Relaxed point defects in In10Sn6S21 (P1)

Each is one defect in a periodic cell, named by the atoms that it adds and removes. Nearby atoms may have rearranged, and its site needn't be the most stable one. Unless it was free, the lattice is the bulk crystal's, which may come from another functional.

One S vacancy (In60S125Sn36, charge +2), relaxed in r2SCAN:
221
Lattice="11.6643 -0.0138 -0.0087 0.1154 15.8142 0.0365 0.2044 2.7185 27.876" pbc="T T T"
S 1.999 13.898 0.218
S 5.924 14.031 0.22
S 9.775 14.027 0.198
S 9.759 9.741 0.431
S 5.87 9.766 0.476
S 2.008 9.88 0.577
Sn 7.851 11.572 0.939
Sn 0.113 11.687 0.984
Sn 3.954 11.653 1.019
S 7.805 6.662 1.639
S 3.902 6.778 1.672
S 11.719 6.765 1.665
S 1.971 3.631 2.38
S 9.754 3.649 2.411
S 5.846 3.653 2.418
S 7.778 0.307 2.549
In 5.826 8.224 2.539
In 9.797 8.224 2.522
S 3.881 0.273 2.566
S 11.675 0.261 2.557
In 1.978 8.27 2.586
In 7.806 4.939 3.55
In 0.06 4.967 3.457
In 3.886 4.964 3.457
In 1.946 1.548 3.649
In 5.819 1.533 3.631
In 9.746 1.525 3.621
S 7.812 9.463 3.741
S 2.027 12.896 3.672
S 5.931 12.866 3.718
S 9.796 12.877 3.702
S 3.888 9.591 3.913
S 11.694 9.578 3.895
S 5.876 6.508 4.742
S 9.745 6.492 4.74
In 3.992 14.382 4.704
In 7.882 14.377 4.713
In 11.769 14.373 4.709
S 1.98 6.515 4.772
S 3.924 3.509 5.576
S 7.809 3.464 5.616
S 11.703 3.496 5.567
In 2.065 11.304 5.572
In 5.913 11.423 5.728
In 9.866 11.391 5.68
S 2.068 15.921 5.685
S 5.958 15.922 5.676
S 9.84 15.923 5.673
In 7.825 8.031 5.913
In 11.713 8.045 5.971
In 3.926 8.053 5.983
S 0.15 12.647 6.744
S 3.945 12.656 6.751
S 7.895 12.658 6.768
In 1.985 4.747 6.866
In 5.868 4.737 6.874
In 9.767 4.733 6.867
S 5.91 9.332 7.009
S 9.746 9.328 7.009
S 1.99 9.341 7.065
S 7.823 6.248 7.827
S 11.708 6.242 7.833
S 3.943 6.252 7.844
Sn 3.752 1.176 8.495
Sn 7.64 1.172 8.495
Sn 11.53 1.172 8.495
S 1.902 3.145 8.898
S 5.787 3.135 8.903
S 9.679 3.135 8.9
S 2.071 14.79 9.143
S 5.958 14.786 9.138
S 9.852 14.779 9.131
In 3.99 12.939 9.372
In 7.881 12.934 9.382
In 11.77 12.925 9.352
S 2.053 11.309 9.879
S 5.938 11.301 9.865
S 9.831 11.295 9.863
Sn 3.983 8.127 10.013
Sn 7.872 8.098 9.976
Sn 11.756 8.114 10.001
Sn 3.395 4.143 10.849
Sn 7.285 4.142 10.847
Sn 11.167 4.15 10.848
S 2.04 6.727 11.07
S 5.927 6.719 11.065
S 9.819 6.71 11.052
S 3.848 1.334 11.182
S 7.737 1.327 11.182
S 11.622 1.325 11.179
In 9.824 15.446 11.617
In 2.044 15.464 11.624
In 5.935 15.454 11.627
S 3.992 13.585 12.011
S 7.874 13.577 12.01
S 11.761 13.572 12.005
In 2.126 11.359 12.379
In 6.016 11.36 12.37
In 9.904 11.355 12.367
S 0.178 9.734 12.748
S 4.07 9.731 12.747
S 7.957 9.733 12.753
S 2.173 3.944 13.294
S 6.057 3.947 13.286
S 9.933 3.928 13.281
Sn 0.723 6.13 13.633
Sn 4.603 6.126 13.627
Sn 8.479 6.109 13.644
S 2.067 15.727 14.182
S 5.96 15.72 14.192
S 9.838 15.711 14.181
Sn 0.621 2.291 14.627
Sn 4.509 2.302 14.634
Sn 8.401 2.259 14.609
In 4.05 13.981 14.689
In 7.933 13.969 14.717
In 11.829 13.967 14.677
S 2.097 12.23 14.778
S 5.977 12.218 14.775
S 9.872 12.218 14.769
S 2.15 7.853 15.274
S 6.037 7.873 15.275
S 9.925 7.867 15.273
Sn 0.238 9.747 15.423
Sn 4.118 9.751 15.424
Sn 8.013 9.76 15.422
S 0.25 4.983 16.22
S 4.136 4.976 16.217
S 8.021 5.006 16.208
S 2.077 1.921 16.958
S 5.962 1.924 16.975
S 9.848 1.917 16.956
In 6.056 6.334 17.332
In 9.976 6.32 17.326
S 4.053 14.425 17.293
S 7.944 14.371 17.326
S 11.832 14.422 17.28
In 2.184 6.326 17.361
S 6.038 10.864 17.948
S 9.998 10.869 17.94
S 2.18 10.885 17.98
In 0.198 3.203 18.248
In 4.077 3.197 18.249
In 7.971 3.199 18.221
In 2.117 15.701 18.628
In 6.013 15.676 18.629
In 9.89 15.677 18.619
S 0.203 7.649 18.84
S 4.076 7.637 18.833
S 7.984 7.684 18.863
In 8.024 12.284 18.933
In 0.231 12.38 18.853
In 4.136 12.367 18.858
S 2.164 4.611 19.276
S 9.922 4.638 19.259
S 6.077 4.658 19.271
In 2.185 9.326 19.948
S 4.094 16.966 19.92
S 7.982 16.967 19.904
S 11.867 16.961 19.909
In 6.123 9.379 19.981
In 9.926 9.359 19.964
S 2.137 13.63 20.205
S 6.009 13.634 20.226
S 9.95 13.639 20.225
S 8.051 10.746 21.048
Sn 0.216 6.044 21.116
Sn 7.968 5.996 21.073
Sn 4.081 6.05 21.13
S 0.258 10.676 21.125
S 4.142 10.68 21.104
S 2.151 7.759 21.939
S 6.001 7.767 21.951
S 10.011 7.764 21.968
S 9.924 3.327 22.344
S 2.138 3.334 22.416
S 6.027 3.317 22.354
In 0.295 17.434 22.52
In 4.194 17.437 22.512
In 8.093 17.43 22.485
Sn 8.597 13.155 22.556
Sn 0.801 13.334 22.551
Sn 4.664 13.342 22.592
S 2.19 15.665 23.063
S 6.096 15.674 23.09
S 9.939 15.672 23.08
Sn 11.79 9.323 23.356
Sn 4.349 9.479 23.42
S 6.013 11.613 24.099
S 2.228 11.733 24.081
S 10.097 11.621 24.19
Sn 8.011 8.353 24.333
S 7.99 5.761 24.363
S 4.087 5.85 24.505
S 0.224 5.87 24.534
In 6.025 4.196 24.713
In 9.958 4.188 24.705
In 2.154 4.212 24.778
S 4.153 17.827 25.233
S 11.914 17.831 25.214
S 8.032 17.965 25.27
In 2.224 15.968 25.605
In 6.117 15.992 25.634
In 9.984 15.983 25.614
Sn 0.461 11.7 26.08
S 0.276 14.326 26.117
S 4.19 14.318 26.128
S 8.059 14.294 26.085
Sn 8.319 11.573 26.208
Sn 4.348 11.685 26.202
S 6.123 8.446 26.276
S 9.841 8.45 26.298
Sn 11.602 6.639 27.021
Sn 4.351 6.674 26.986
S 2.126 4.26 27.328
S 5.918 4.416 27.276
S 9.991 4.414 27.271
Sn 7.975 7.323 27.732
In 4.162 18.431 27.875
In 11.963 18.425 27.862
In 8.06 18.5 27.879

One S vacancy (In60S125Sn36, charge -1, atomic moments summing to 0.6 μB), loosely relaxed in r2SCAN:
221
Lattice="11.6643 -0.0138 -0.0087 0.1154 15.8142 0.0365 0.2044 2.7185 27.876" pbc="T T T"
In 0.125 15.729 0.034
In 7.917 15.722 0.03
S 9.832 13.884 0.232
S 2.056 13.887 0.259
S 5.95 13.882 0.25
S 9.875 9.757 0.44
S 2.1 9.767 0.516
S 5.964 9.761 0.5
Sn 0.233 11.698 0.942
Sn 4.119 11.743 0.917
Sn 8.019 11.685 0.928
S 7.955 6.598 1.452
S 11.662 6.623 1.474
S 3.964 6.72 1.621
S 5.879 3.549 2.314
S 9.781 3.54 2.315
S 2.01 3.554 2.315
In 6.071 8.002 2.398
In 1.889 8.048 2.455
In 9.8 8.123 2.462
S 11.643 0.242 2.604
S 7.855 0.253 2.608
S 4.029 16.007 2.601
In 7.846 4.85 3.37
In 11.72 4.85 3.368
In 3.948 4.865 3.393
In 1.967 1.482 3.616
In 5.865 1.475 3.611
S 9.828 12.845 3.647
S 7.903 9.465 3.747
S 11.674 9.481 3.777
S 2.072 12.732 3.801
S 5.93 12.736 3.796
In 9.755 1.614 3.851
S 1.862 6.337 4.628
S 6.045 6.352 4.601
S 9.782 6.398 4.664
In 4.018 14.316 4.697
In 7.923 14.34 4.704
In 11.778 14.326 4.691
In 3.948 8.425 5.172
S 7.878 3.346 5.523
S 11.679 3.332 5.518
S 3.955 3.397 5.507
In 9.832 11.175 5.483
S 2.094 15.846 5.662
S 5.974 15.847 5.663
S 9.869 15.806 5.751
In 7.843 7.961 5.851
In 11.737 7.952 5.862
In 1.968 11.472 5.94
In 6.023 11.472 5.932
In 9.781 4.65 6.759
In 2.031 4.703 6.777
In 5.867 4.708 6.775
S 8.033 12.642 6.792
S 11.629 12.643 6.787
S 2.048 9.248 6.921
S 5.875 9.247 6.897
S 4 12.686 6.874
S 9.791 9.213 7.003
S 3.95 6.248 7.589
S 7.848 6.178 7.766
S 11.707 6.165 7.76
Sn 11.573 1.189 8.539
Sn 3.803 1.205 8.551
Sn 7.687 1.21 8.558
S 1.927 3.144 8.866
S 9.702 3.137 8.886
S 5.81 3.151 8.873
S 2.072 14.785 9.176
S 5.981 14.776 9.168
S 9.861 14.776 9.181
In 7.904 12.94 9.409
In 11.77 12.936 9.407
In 4.01 12.955 9.478
Sn 3.956 7.975 9.613
Sn 11.727 8.029 9.815
Sn 7.869 8.055 9.817
S 2.054 11.305 9.899
S 5.961 11.294 9.891
S 9.837 11.29 9.907
Sn 3.313 4.335 10.787
Sn 7.191 4.335 10.801
Sn 11.105 4.272 10.83
S 2.044 6.729 10.915
S 5.919 6.719 10.921
S 9.806 6.704 10.977
S 3.871 1.345 11.224
S 7.76 1.349 11.239
S 11.646 1.346 11.227
In 2.057 15.484 11.647
In 5.957 15.48 11.643
In 9.833 15.477 11.643
S 3.994 13.579 12.069
S 7.874 13.568 12.057
S 11.773 13.577 12.054
In 2.131 11.349 12.409
In 6.023 11.344 12.403
In 9.906 11.339 12.407
S 0.184 9.741 12.798
S 4.073 9.746 12.801
S 7.958 9.726 12.789
S 2.171 4.02 13.319
S 9.956 4.025 13.337
S 6.064 4.054 13.324
Sn 4.479 6.157 13.736
Sn 0.584 6.116 13.79
Sn 8.367 6.121 13.769
S 2.078 15.744 14.216
S 5.96 15.739 14.212
S 9.853 15.735 14.208
Sn 0.658 2.299 14.615
Sn 4.536 2.343 14.605
Sn 8.428 2.301 14.61
In 4.056 13.998 14.749
In 7.939 13.993 14.73
In 11.832 13.98 14.729
S 2.098 12.246 14.815
S 5.983 12.241 14.81
S 9.872 12.238 14.805
S 2.13 7.911 15.327
S 6.013 7.902 15.312
S 9.912 7.895 15.318
Sn 7.999 9.795 15.446
Sn 0.225 9.807 15.457
Sn 4.108 9.823 15.45
S 4.122 5.057 16.246
S 0.236 5.069 16.259
S 8.016 5.055 16.254
S 9.836 1.949 16.98
S 2.058 1.959 16.984
S 5.949 1.952 16.984
S 4.047 14.434 17.323
S 7.935 14.429 17.314
S 11.823 14.424 17.311
In 2.164 6.417 17.417
In 6.052 6.406 17.406
In 9.939 6.407 17.419
S 2.145 10.891 17.959
S 6.034 10.882 17.955
S 9.917 10.883 17.953
In 0.182 3.214 18.292
In 4.071 3.216 18.277
In 7.957 3.206 18.281
In 9.889 15.695 18.645
In 2.113 15.705 18.653
In 6.004 15.702 18.653
S 4.066 7.682 18.898
S 7.956 7.682 18.896
S 11.839 7.68 18.899
In 7.978 12.349 18.928
In 11.869 12.343 18.922
In 4.095 12.351 18.929
S 9.941 4.646 19.291
S 2.165 4.659 19.292
S 6.051 4.658 19.289
S 4.088 16.994 19.939
S 7.98 16.992 19.943
S 11.867 16.989 19.938
In 2.147 9.438 20.01
In 6.042 9.437 20.011
In 9.925 9.432 20.007
S 2.128 13.671 20.225
S 6.014 13.666 20.223
S 9.902 13.661 20.22
S 0.222 10.782 21.096
S 4.11 10.771 21.091
S 7.999 10.77 21.093
Sn 3.985 6.063 21.192
Sn 7.876 6.06 21.203
Sn 11.764 6.058 21.208
S 2.102 7.797 21.965
S 5.986 7.79 21.959
S 9.877 7.792 21.962
S 2.153 3.341 22.455
S 6.037 3.337 22.451
S 9.93 3.333 22.458
Sn 0.637 13.186 22.592
Sn 4.514 13.175 22.584
Sn 8.408 13.179 22.591
In 0.319 17.416 22.585
In 4.205 17.408 22.567
In 8.092 17.409 22.579
S 6.116 15.646 23.059
S 10.007 15.643 23.058
S 2.233 15.652 23.064
Sn 3.424 9.274 23.842
Sn 7.306 9.265 23.84
Sn 11.207 9.262 23.829
S 2.296 11.73 24.1
S 6.171 11.723 24.102
S 10.071 11.718 24.104
S 4.082 5.872 24.535
S 7.969 5.885 24.516
S 11.865 5.881 24.514
In 2.132 4.263 24.797
In 6.043 4.26 24.793
In 9.921 4.277 24.79
S 0.322 17.796 25.286
S 4.2 17.781 25.278
S 8.081 17.788 25.278
In 2.267 15.967 25.607
In 6.168 15.957 25.602
In 10.048 15.955 25.599
S 6.055 8.649 26.091
S 9.948 8.649 26.063
S 2.18 8.65 26.09
S 0.373 14.268 26.105
S 4.254 14.267 26.11
S 8.14 14.255 26.091
Sn 0.735 11.608 26.334
Sn 4.622 11.599 26.335
Sn 8.508 11.587 26.315
Sn 4.091 7.058 26.958
Sn 7.985 7.083 26.969
Sn 11.862 7.085 26.965
S 2.163 4.263 27.329
S 6.056 4.258 27.325
S 9.942 4.264 27.317
In 4.225 18.432 27.862

One Sn vacancy (In60S126Sn35, charge -2), relaxed in r2SCAN:
221
Lattice="11.6643 -0.0138 -0.0087 0.1154 15.8142 0.0365 0.2044 2.7185 27.876" pbc="T T T"
S 2.043 13.904 0.243
S 5.93 13.9 0.242
S 9.819 13.893 0.234
S 2.065 9.774 0.508
S 5.952 9.77 0.507
S 9.84 9.764 0.503
Sn 0.2 11.686 0.943
Sn 4.088 11.684 0.938
Sn 7.975 11.675 0.936
S 0.059 6.75 1.652
S 3.948 6.742 1.67
S 7.832 6.736 1.657
S 2 3.618 2.362
S 5.884 3.609 2.366
S 9.759 3.608 2.352
S 7.799 0.249 2.569
S 0.018 0.262 2.572
S 3.905 0.258 2.583
In 1.998 8.212 2.574
In 5.893 8.208 2.574
In 9.778 8.199 2.568
In 3.947 4.915 3.436
In 7.826 4.916 3.434
In 11.715 4.91 3.407
In 1.956 1.54 3.65
In 5.863 1.526 3.643
In 9.747 1.529 3.636
S 9.826 12.843 3.697
S 2.053 12.854 3.702
S 5.93 12.854 3.704
S 3.929 9.544 3.893
S 7.822 9.536 3.892
S 11.707 9.532 3.884
S 9.777 6.473 4.742
In 11.794 14.345 4.699
In 4.009 14.369 4.725
In 7.898 14.351 4.704
S 1.991 6.493 4.751
S 5.89 6.488 4.754
S 11.718 3.443 5.499
S 3.949 3.507 5.563
S 7.817 3.469 5.551
In 2.069 11.332 5.655
In 5.961 11.326 5.652
In 9.854 11.331 5.658
S 2.068 15.896 5.681
S 5.981 15.894 5.681
S 9.86 15.889 5.671
In 3.951 8.006 5.974
In 7.844 7.996 5.978
In 11.73 7.986 5.973
In 1.982 4.717 6.844
In 9.783 4.7 6.848
S 4.009 12.623 6.758
S 7.896 12.618 6.754
S 11.792 12.621 6.758
In 5.898 4.74 6.88
S 5.898 9.304 7.048
S 9.794 9.3 7.041
S 2.011 9.309 7.052
S 7.858 6.208 7.844
S 11.724 6.181 7.835
S 3.94 6.219 7.863
Sn 0.103 1.019 8.386
Sn 7.592 1.026 8.451
S 1.934 3.062 8.821
S 9.789 3.067 8.818
S 5.865 3.132 8.922
S 9.842 14.789 9.145
S 2.069 14.771 9.192
S 5.99 14.787 9.169
In 3.992 12.95 9.366
In 7.884 12.951 9.374
In 11.811 12.955 9.386
S 2.063 11.28 9.891
S 5.942 11.306 9.87
S 9.845 11.317 9.868
Sn 4.034 8.182 10.053
Sn 7.875 8.255 10.152
Sn 11.735 8.357 10.18
Sn 3.811 3.842 10.498
Sn 11.632 3.998 10.452
Sn 7.602 4.065 10.719
S 7.779 1.322 11.142
S 11.703 1.325 11.101
S 5.944 6.768 11.09
S 2.004 6.881 11.096
S 9.806 6.863 11.161
S 3.934 1.397 11.555
In 5.974 15.436 11.644
In 9.864 15.495 11.632
In 2.092 15.483 11.659
S 4.006 13.579 11.998
S 7.912 13.561 12.014
S 11.755 13.586 12.015
In 2.129 11.391 12.389
In 5.998 11.403 12.379
In 9.869 11.461 12.377
S 4.067 9.751 12.732
S 7.942 9.766 12.723
S 11.802 9.768 12.719
S 6.04 3.879 13.132
S 9.922 3.907 13.309
S 2.147 4.047 13.256
Sn 0.795 6.271 13.411
Sn 4.641 6.049 13.545
Sn 8.592 6.153 13.558
Sn 4.231 2.224 14.135
S 2.072 15.721 14.214
S 5.982 15.686 14.204
S 9.839 15.755 14.18
Sn 0.426 2.672 14.648
Sn 8.268 2.434 14.667
In 4.014 14.009 14.733
In 7.945 14.003 14.736
In 11.807 14.037 14.726
S 2.057 12.223 14.777
S 5.959 12.223 14.785
S 9.872 12.243 14.8
S 9.902 7.84 15.311
S 2.12 7.865 15.272
S 6.03 7.871 15.29
Sn 7.974 9.737 15.441
Sn 4.121 9.751 15.427
Sn 0.217 9.75 15.464
S 4.123 5.002 16.228
S 0.208 4.929 16.274
S 7.971 4.935 16.254
S 2.042 1.903 17.01
S 5.965 1.872 17.02
S 9.827 1.911 17.011
In 2.174 6.3 17.34
S 4.049 14.396 17.329
S 7.944 14.385 17.328
S 11.825 14.394 17.328
In 6.034 6.314 17.36
In 9.905 6.27 17.373
S 9.917 10.846 17.926
S 2.128 10.859 17.927
S 6.028 10.856 17.928
In 4.046 3.148 18.159
In 7.891 3.143 18.274
In 0.168 3.181 18.295
In 2.123 15.703 18.664
In 6.006 15.711 18.672
In 9.891 15.676 18.653
S 11.812 7.618 18.818
S 7.922 7.638 18.851
S 4.026 7.669 18.874
In 4.09 12.321 18.906
In 7.981 12.31 18.914
In 11.87 12.311 18.91
S 2.169 4.634 19.299
S 6.003 4.631 19.31
S 9.896 4.609 19.327
In 2.149 9.396 19.979
In 6.023 9.396 19.982
In 9.921 9.385 19.974
S 4.085 16.986 19.968
S 8.002 16.956 19.993
S 11.858 16.964 19.97
S 2.129 13.644 20.223
S 6.016 13.642 20.217
S 9.908 13.626 20.223
Sn 3.941 6.012 21.103
Sn 7.818 6.009 21.102
Sn 11.723 6.016 21.086
S 0.219 10.743 21.061
S 7.995 10.736 21.059
S 4.102 10.753 21.06
S 2.069 7.77 21.939
S 5.962 7.773 21.943
S 9.852 7.751 21.922
S 2.144 3.338 22.465
S 6.035 3.331 22.464
S 9.922 3.329 22.468
Sn 0.7 13.203 22.562
Sn 4.59 13.203 22.552
Sn 8.475 13.191 22.557
In 0.31 17.41 22.575
In 4.199 17.406 22.552
In 8.092 17.4 22.572
S 2.213 15.638 23.073
S 6.101 15.634 23.073
S 9.994 15.624 23.073
Sn 3.417 9.212 23.783
Sn 7.309 9.21 23.781
Sn 11.196 9.204 23.773
S 2.287 11.699 24.115
S 6.175 11.694 24.106
S 10.065 11.693 24.106
S 4.078 5.891 24.545
S 7.962 5.889 24.542
S 11.856 5.885 24.538
In 2.14 4.275 24.795
In 6.025 4.268 24.793
In 9.915 4.277 24.79
S 0.297 17.79 25.274
S 4.181 17.788 25.265
S 8.069 17.779 25.267
In 10.033 15.945 25.606
In 2.256 15.96 25.611
In 6.142 15.957 25.608
S 2.168 8.646 26.068
S 6.056 8.642 26.061
S 9.946 8.634 26.06
S 0.349 14.265 26.114
S 4.236 14.262 26.108
S 8.122 14.256 26.107
Sn 0.698 11.597 26.289
Sn 4.586 11.593 26.279
Sn 8.474 11.589 26.281
Sn 4.087 7.079 26.954
Sn 7.975 7.078 26.953
Sn 11.864 7.071 26.951
S 2.15 4.276 27.33
S 6.037 4.27 27.328
S 9.926 4.266 27.321
In 0.32 18.442 27.868
In 4.207 18.434 27.869
In 8.096 18.431 27.864

One In vacancy (In59S126Sn36, charge -3), relaxed in r2SCAN:
221
Lattice="11.6643 -0.0138 -0.0087 0.1154 15.8142 0.0365 0.2044 2.7185 27.876" pbc="T T T"
In 0.128 15.792 0.091
In 4.014 15.788 0.094
In 7.904 15.806 0.156
S 2.051 13.955 0.282
S 5.941 13.951 0.28
S 9.819 13.95 0.278
S 2.086 9.816 0.544
S 5.975 9.848 0.505
S 9.869 9.841 0.497
Sn 0.253 11.766 1.004
Sn 4.133 11.773 0.999
Sn 8.025 11.782 0.979
S 3.985 6.768 1.531
S 7.842 6.823 1.544
S 11.715 6.759 1.526
S 5.944 3.645 2.167
S 9.735 3.642 2.157
S 2.01 3.603 2.265
In 5.89 8.217 2.526
In 9.795 8.205 2.513
S 0.033 0.347 2.645
S 3.932 0.348 2.648
In 2.019 8.133 2.563
S 7.817 0.426 2.69
In 3.982 4.89 3.273
In 7.844 4.919 3.258
In 11.705 4.878 3.265
S 2.057 12.859 3.712
S 5.939 12.856 3.676
S 9.831 12.85 3.669
In 1.984 1.653 3.791
In 5.801 1.755 3.843
In 9.85 1.752 3.833
S 7.82 9.546 3.849
S 11.675 9.513 3.848
S 3.974 9.529 3.856
S 9.757 6.445 4.639
S 2 6.479 4.557
S 5.91 6.45 4.651
In 4.044 14.393 4.712
In 7.918 14.402 4.675
In 11.789 14.376 4.699
S 4.138 3.276 5.269
S 11.537 3.253 5.251
S 7.838 3.456 5.438
In 5.984 11.277 5.596
In 9.861 11.278 5.596
In 2.089 11.327 5.668
S 6.01 15.832 5.726
S 9.867 15.828 5.716
S 2.099 15.866 5.731
In 0.102 7.903 5.886
In 3.922 7.899 5.884
In 7.845 7.963 5.897
In 9.846 4.664 6.74
S 4.04 12.584 6.736
S 7.912 12.564 6.715
S 11.784 12.573 6.734
In 5.836 4.668 6.752
S 5.892 9.236 6.981
S 9.809 9.232 6.977
S 2.018 9.254 6.99
S 3.958 6.135 7.741
S 7.841 6.127 7.744
S 11.736 6.11 7.704
Sn 7.642 1.065 8.468
Sn 11.628 1.137 8.471
Sn 3.696 1.252 8.556
S 9.709 3.045 8.775
S 1.863 3.13 8.831
S 5.82 3.07 8.808
S 5.988 14.699 9.144
S 9.86 14.694 9.142
S 2.086 14.719 9.164
In 7.895 12.861 9.329
In 4.01 12.872 9.354
In 11.782 12.867 9.357
Sn 4.036 7.933 9.669
Sn 11.648 7.877 9.657
Sn 7.886 7.984 9.826
S 5.952 11.238 9.886
S 9.838 11.237 9.885
S 2.062 11.252 9.888
Sn 11.245 4.062 10.638
Sn 3.271 4.314 10.628
Sn 7.249 4.227 10.731
S 9.774 6.584 10.94
S 2.015 6.668 10.904
S 5.953 6.641 10.956
S 3.889 1.286 11.247
S 7.753 1.281 11.168
S 11.623 1.271 11.19
In 2.079 15.429 11.631
In 5.949 15.418 11.604
In 9.814 15.41 11.603
S 4.003 13.515 12.037
S 7.883 13.523 12.045
S 11.77 13.54 12.034
In 2.135 11.326 12.396
In 6.012 11.34 12.395
In 9.904 11.333 12.392
S 0.178 9.733 12.806
S 4.076 9.719 12.803
S 7.955 9.716 12.783
S 9.976 3.928 13.331
S 2.188 4.013 13.275
S 6.101 3.975 13.307
Sn 0.631 6.113 13.63
Sn 8.418 6.023 13.728
Sn 4.513 6.059 13.703
S 2.08 15.716 14.198
S 5.966 15.702 14.187
S 9.85 15.7 14.184
Sn 4.556 2.26 14.548
Sn 8.446 2.26 14.611
Sn 0.641 2.361 14.591
In 4.047 13.969 14.719
In 7.944 13.959 14.719
In 11.835 13.965 14.713
S 2.094 12.219 14.812
S 5.983 12.221 14.812
S 9.878 12.215 14.808
S 2.123 7.877 15.293
S 6.017 7.868 15.303
S 9.905 7.869 15.313
Sn 0.214 9.779 15.448
Sn 4.102 9.765 15.442
Sn 7.99 9.753 15.434
S 0.237 5.032 16.239
S 4.122 5.038 16.246
S 8.009 5.028 16.262
S 2.064 1.938 16.992
S 5.942 1.93 16.98
S 9.838 1.931 16.986
S 4.045 14.423 17.32
S 7.935 14.419 17.319
S 11.825 14.414 17.317
In 2.16 6.384 17.386
In 6.045 6.389 17.404
In 9.944 6.378 17.402
S 2.144 10.893 17.98
S 6.032 10.887 17.979
S 9.916 10.884 17.974
In 0.182 3.217 18.267
In 4.062 3.194 18.258
In 7.948 3.19 18.275
In 2.114 15.7 18.666
In 5.999 15.696 18.659
In 9.889 15.686 18.658
S 4.059 7.683 18.897
S 7.948 7.677 18.898
S 11.837 7.67 18.892
In 11.866 12.346 18.945
In 7.977 12.353 18.949
In 4.09 12.358 18.952
S 6.043 4.642 19.29
S 9.933 4.64 19.293
S 2.164 4.655 19.29
S 11.865 16.992 19.944
In 2.15 9.446 20.03
In 6.037 9.436 20.028
In 9.923 9.434 20.024
S 4.091 16.999 19.957
S 7.978 16.992 19.955
S 2.121 13.675 20.25
S 6.011 13.672 20.244
S 9.9 13.665 20.244
S 0.22 10.783 21.118
S 4.113 10.78 21.116
S 7.996 10.775 21.115
Sn 3.984 6.063 21.177
Sn 7.872 6.062 21.181
Sn 11.762 6.053 21.177
S 2.098 7.794 21.966
S 5.983 7.788 21.969
S 9.876 7.782 21.962
S 2.143 3.348 22.467
S 6.03 3.344 22.462
S 9.92 3.339 22.46
Sn 0.638 13.177 22.636
Sn 4.523 13.165 22.64
Sn 8.409 13.156 22.631
In 0.308 17.419 22.597
In 4.198 17.414 22.597
In 8.085 17.411 22.613
S 2.224 15.667 23.098
S 6.112 15.661 23.096
S 10.004 15.658 23.094
Sn 7.302 9.237 23.88
Sn 11.19 9.248 23.877
Sn 3.414 9.267 23.875
S 10.061 11.723 24.15
S 2.288 11.737 24.156
S 6.174 11.723 24.155
S 4.078 5.899 24.541
S 7.961 5.893 24.534
S 11.851 5.891 24.537
In 2.137 4.281 24.805
In 6.026 4.266 24.803
In 9.91 4.266 24.799
S 0.308 17.833 25.308
S 4.194 17.828 25.306
S 8.082 17.833 25.309
In 2.269 16.004 25.646
In 6.159 16.01 25.642
In 10.042 16.005 25.64
S 9.935 8.648 26.099
S 2.161 8.666 26.102
S 6.049 8.65 26.107
S 0.363 14.319 26.142
S 4.25 14.315 26.135
S 8.138 14.311 26.123
Sn 8.474 11.648 26.387
Sn 0.706 11.657 26.421
Sn 4.586 11.655 26.404
Sn 4.077 7.078 26.989
Sn 7.964 7.052 26.996
Sn 11.849 7.074 26.99
S 2.16 4.315 27.334
S 6.048 4.31 27.329
S 9.936 4.306 27.324
